Relaxed crystal structures

GaAlAs2 (R3m), relaxed in r2SCAN:
{"group": "R3m", "cell": {"a": 4.012, "c": 19.652}, "sites": [["Ga", "3a", 0, 0, 0], ["Al", "3a", 0, 0, 0.4995], ["As", "3a", 0, 0, 0.125], ["As", "3a", 0, 0, 0.6247]]}

Mg2ZnAs2 (P3m1), relaxed in r2SCAN:
{"group": "P3m1", "cell": {"a": 4.142, "c": 6.735}, "sites": [["Mg", "1a", 0, 0, 0], ["Mg", "1b", "1/3", "2/3", 0.3626], ["Zn", "1c", "2/3", "1/3", 0.7362], ["As", "1a", 0, 0, 0.6083], ["As", "1c", "2/3", "1/3", 0.1384]]}

BeSiAs2 (I-42d), relaxed in r2SCAN:
{"group": "I-42d", "cell": {"a": 5.334, "c": 10.646}, "sites": [["Be", "4a", 0, 0, 0], ["Si", "4b", 0, 0, 0.5], ["As", "8d", 0.2331, 0.25, 0.125]]}

AlAs (F-43m), relaxed in r2SCAN:
{"group": "F-43m", "cell": {"a": 5.678}, "sites": [["Al", "4a", 0, 0, 0], ["As", "4c", 0.25, 0.25, 0.25]]}

LiMgAs (F-43m), relaxed in r2SCAN:
{"group": "F-43m", "cell": {"a": 6.171}, "sites": [["As", "4a", 0, 0, 0], ["Li", "4b", 0.5, 0.5, 0.5], ["Mg", "4c", 0.25, 0.25, 0.25]]}
